Relaxed structures from a DFT study of a free-standing (111) film of 5 cation layers cut from monoclinic (P21/c) ZrO2; with 3 H2O taken up on each face per 49 Å² cell

They can include metastable forms, forms that only their symmetry keeps from distorting, and reference structures, such as a clean host or a free molecule. Many lattices were held, and may come from another functional. Learned potentials proposed many of the starting structures, and made any amorphous part.

A film (12 H, 46 O and 20 Zr atoms), relaxed in r2SCAN+rVV10:
78
Lattice="7.3283 0 0 -3.1496 6.743 0 0 0 30.2" pbc="T T F"
H 2.48 2.74 6.993
H 3.381 5.078 7.034
H 0.894 2.877 7.087
O 1.662 2.252 7.166
H -1.357 3.774 7.252
O 4.004 4.551 7.547
O -0.528 3.561 7.706
H -2.057 5.714 7.784
H -0.524 2.092 8.169
O -1.292 6.16 8.225
O -0.391 1.188 8.615
O 1.652 5.503 8.579
O 3.608 2.027 8.939
Zr 1.74 1.193 9.264
Zr 5.084 0.612 9.427
Zr -0.153 4.711 9.439
Zr 3.25 4.225 9.484
O 1.331 3.233 9.877
O 5.252 4.237 10.068
O 0.041 6.648 10.349
O 3.09 5.985 10.595
O 5.51 1.644 11.137
O 1.109 1.019 11.29
O 3.298 3.386 11.539
O -0.114 4.398 11.697
Zr 5.291 3.445 12.069
Zr 1.41 2.974 12.168
Zr 6.579 0.253 12.358
Zr -0.478 6.513 12.421
O -2.369 5.552 12.783
O 1.515 6.551 12.952
O -0.457 2.225 13.196
O 2.395 1.511 13.445
O 1.848 3.98 13.911
O 4.704 3.289 14.15
O -0.412 5.639 14.398
O 3.478 6.701 14.583
Zr -2.325 5.249 15.022
Zr 1.575 5.716 14.952
Zr 6.264 2.08 15.248
Zr 2.837 2.547 15.178
O 4.362 1.095 15.617
O 0.923 2.157 15.802
O 3.135 4.507 16.05
O -1.337 3.816 16.289
O -1.884 6.286 16.755
O 0.968 5.571 17.004
O 6.325 1.245 17.248
O 2.88 2.244 17.417
Zr 4.41 0.8 17.843
Zr 0.99 1.284 17.779
Zr -0.9 4.823 18.033
Zr 2.548 4.351 18.131
O 0.625 3.398 18.503
O 4.542 4.41 18.661
O 2.551 0.034 18.91
O 2.329 6.152 19.063
O 4.75 1.811 19.605
O 0.47 1.148 19.852
O 2.587 3.559 20.133
O -0.819 4.564 20.323
Zr 4.589 3.57 20.716
Zr 5.905 0.441 20.774
Zr 0.665 3.086 20.762
Zr -1.23 6.603 20.937
O 4.231 5.769 21.261
O 6.187 2.293 21.622
O 0.902 6.609 21.585
O 1.803 1.636 21.975
H 1.035 5.706 22.031
H 2.568 2.083 22.416
O 1.04 4.236 22.494
O 3.836 3.245 22.653
H 1.869 4.023 22.947
O -1.151 5.545 23.034
H -0.383 4.919 23.113
H 4.458 2.717 23.166
H -1.968 5.056 23.207

A film (12 H, 46 O and 20 Zr atoms), relaxed in r2SCAN+rVV10:
78
Lattice="7.3283 0 0 -3.1496 6.743 0 0 0 30.4" pbc="T T F"
H 2.456 2.73 7.012
H 3.356 5.069 7.05
H 0.871 2.869 7.104
O 1.638 2.242 7.183
H -1.379 3.769 7.265
O 3.979 4.542 7.564
O -0.55 3.555 7.719
H -2.086 5.703 7.804
H -0.55 2.088 8.185
O -1.322 6.151 8.244
O -0.419 1.185 8.634
O 1.627 5.495 8.597
O 3.58 2.019 8.96
Zr 1.713 1.183 9.281
Zr 5.058 0.603 9.446
Zr 3.223 4.218 9.501
Zr -0.18 4.701 9.455
O 1.305 3.224 9.895
O 5.229 4.221 10.081
O 0.016 6.637 10.365
O 3.076 5.981 10.605
O 5.476 1.631 11.161
O 1.087 1.012 11.307
O 3.272 3.393 11.558
O -0.139 4.387 11.716
Zr 5.268 3.435 12.083
Zr 1.388 2.965 12.184
Zr 6.558 0.241 12.375
Zr -0.498 6.505 12.438
O -2.387 5.544 12.8
O 1.499 6.525 12.965
O -0.475 2.211 13.211
O 2.392 1.508 13.449
O 1.814 3.961 13.938
O 4.687 3.28 14.164
O -0.433 5.655 14.421
O 3.457 6.685 14.602
Zr -2.341 5.236 15.037
Zr 1.558 5.701 14.969
Zr 2.823 2.531 15.193
Zr 6.251 2.069 15.262
O 4.355 1.085 15.632
O 0.916 2.112 15.809
O 3.124 4.485 16.066
O -1.32 3.815 16.281
O -1.928 6.255 16.789
O 0.96 5.563 17.021
O 6.306 1.279 17.281
O 2.867 2.219 17.434
Zr 0.981 1.263 17.793
Zr 4.402 0.781 17.858
Zr -0.901 4.796 18.045
Zr 2.551 4.331 18.152
O 0.633 3.383 18.509
O 4.554 4.33 18.672
O -0.607 6.738 18.923
O 2.376 6.151 19.044
O 4.665 1.74 19.667
O 0.492 1.15 19.878
O 2.574 3.591 20.165
O -0.804 4.535 20.333
Zr 4.61 3.534 20.735
Zr 5.906 0.42 20.78
Zr 0.684 3.06 20.779
Zr -1.224 6.56 20.954
O 4.237 5.763 21.232
O 6.196 2.259 21.607
O 0.933 6.51 21.631
O 1.875 1.607 21.993
H 1.06 5.726 22.214
H 2.652 2.006 22.442
O 0.958 4.094 22.634
O 3.903 3.405 22.661
H 3.14 3.987 22.785
H -0.427 4.853 23.048
O -1.209 5.475 23.017
H -2.001 4.921 23.147
H 1.114 3.518 23.388

A film (12 H, 46 O and 20 Zr atoms), relaxed in r2SCAN+rVV10:
78
Lattice="7.3283 0 0 -3.1496 6.743 0 0 0 30.2" pbc="T T F"
H 2.472 2.722 7.024
H 0.887 2.856 7.119
H 3.375 5.059 7.065
O 1.655 2.232 7.198
H -1.368 3.749 7.287
O 3.997 4.529 7.577
O -0.539 3.535 7.74
H -2.061 5.694 7.813
H -0.53 2.064 8.2
O -1.296 6.14 8.253
O -0.396 1.16 8.645
O 1.646 5.481 8.61
O 3.603 2.006 8.97
Zr 1.735 1.171 9.294
Zr 5.078 0.589 9.46
Zr 3.243 4.204 9.514
Zr -0.161 4.688 9.468
O 1.323 3.211 9.907
O 5.244 4.224 10.1
O 0.036 6.628 10.377
O 3.076 5.96 10.631
O 5.515 1.628 11.163
O 1.104 0.997 11.319
O 3.294 3.356 11.566
O -0.119 4.38 11.725
Zr 5.285 3.425 12.1
Zr 1.404 2.956 12.195
Zr 6.577 0.236 12.389
Zr -0.485 6.491 12.446
O -2.373 5.534 12.812
O 1.507 6.546 12.982
O -0.457 2.208 13.227
O 2.382 1.487 13.477
O 1.848 3.964 13.932
O 4.705 3.272 14.178
O -0.413 5.613 14.421
O 3.477 6.686 14.61
Zr 1.57 5.705 14.975
Zr -2.323 5.237 15.056
Zr 2.831 2.521 15.199
Zr 6.272 2.065 15.279
O 4.362 1.087 15.652
O 0.924 2.156 15.848
O 3.13 4.489 16.06
O -1.354 3.794 16.329
O -1.872 6.281 16.781
O 0.964 5.568 17.019
O 6.332 1.195 17.269
O 2.884 2.232 17.46
Zr 4.415 0.809 17.88
Zr 0.978 1.268 17.85
Zr 2.53 4.334 18.098
Zr -0.911 4.809 18.066
O 0.632 3.388 18.504
O 4.509 4.439 18.669
O 2.55 0.023 18.95
O 2.276 6.109 19.086
O 4.888 1.844 19.63
O 0.456 1.172 19.928
O 2.582 3.54 20.126
O -0.839 4.485 20.328
Zr 4.545 3.604 20.726
Zr 5.807 0.3 20.808
Zr 0.731 3.093 20.79
Zr -1.163 6.57 20.999
O 4.216 5.736 21.246
O 0.87 6.602 21.534
O 6.168 2.241 21.832
O 1.777 1.599 22.045
H 1.153 5.085 22.294
O 1.052 4.135 22.537
H 2.49 1.959 22.6
O 3.954 3.369 22.679
H 5.995 2.361 22.774
H 3.136 3.834 22.924
O -1.185 5.451 23.04
H -0.399 4.844 23.104
H -1.986 4.913 23.176
